Computed properties of LaPt4Pd (P-6m2)

The starting structure is a guess, made by putting other elements into another crystal's structure, and relaxing or resizing it with learned potentials.

We optimised the atoms and lattice with plane-wave r2SCAN in our DFT code, keeping the symmetry. For comparison we relaxed it with PBEsol (our DFT code).

Computing times, on virtual CPUs of a shared AMD EPYC server
Method | k-points | One run
r2SCAN (our DFT code) | 9×9×9 | 51 s on 1 CPU
r2SCAN (VASP) | 9×9×9 | not given
PBEsol (our DFT code) | 9×9×9 | 36 s on 1 CPU
r2SCAN+SOC (our DFT code) | 9×9×9 | 84 s on 2 CPUs
HSE06 (our DFT code) | 7×7×7 | 55 s on 6 CPUs
One run is the wall time to compute the 6-atom cell from scratch, at fixed geometry with those k-points, plus any analysis of its bands, orbitals and charges, which differs between methods.

The plasma energy is the unscreened one, from the bands' slopes on the Fermi surface, which was sampled on a fine grid of its own, and not on the k-mesh. It is not the plasmon's energy, which is shifted by transitions between bands. Among metals that have been measured, Drude fits to optical data mostly come within 10% of such values for simple and noble metals. They are up to about 40% lower for transition metals and their compounds, and lower still for strongly correlated ones. The mean over directions is a root mean square. Spin-orbit coupling can matter with Pt: in tests on metals with 5d elements, it lowered the plasma energy by 5% typically and 17% at most. The product ρλ of resistivity and mean free path follows from the Fermi surface alone, which was sampled on a fine grid of its own, and not on the k-mesh. It assumes one mean free path λ for all electrons, and gives neither ρ nor λ by itself. The smaller it is, the less resistivity a thin film's or wire's surfaces add. As a guide to real films it is rough: among metals that have been measured, fits to resistivity against thickness match it for some, and are larger for most, at times tenfold. The mean over directions is a harmonic one, and can be far from the value in any one direction: here the values in the basal plane and along c differ by a factor of up to 1.9. Spin-orbit coupling can matter with Pt: in tests on W and Pt, it raised ρλ by 10 to 25%.

The crystal is hexagonal (P-6m2). Its primitive cell in POSCAR format:
LaPt4Pd
1.0
5.3973 0 0
-2.6986 4.6742 0
0 0 4.4191
Pd La Pt
1 1 4
Direct
0.3333 0.6667 0
0 0 0
0.6667 0.3333 0
0.4996 0.5004 0.5
0.0008 0.5004 0.5
0.4996 0.9992 0.5

Property | r2SCAN | PBEsol
Formation energy (eV/atom) | −0.809 | −0.715
Volume per atom (Å³) | 18.58 | 18.18
Drude plasma energy (mean over directions), in eV | 4.50 | 4.54
Resistivity times mean free path, ρλ (mean over directions), in 10⁻¹⁶ Ω m² | 12.4 | 11.8

It has no band gap in r2SCAN, and the states at the Fermi level are mainly Pt d. It has none in HSE06 either.

At 0 K, PBEsol finds no imaginary vibration in a supercell of 72 atoms.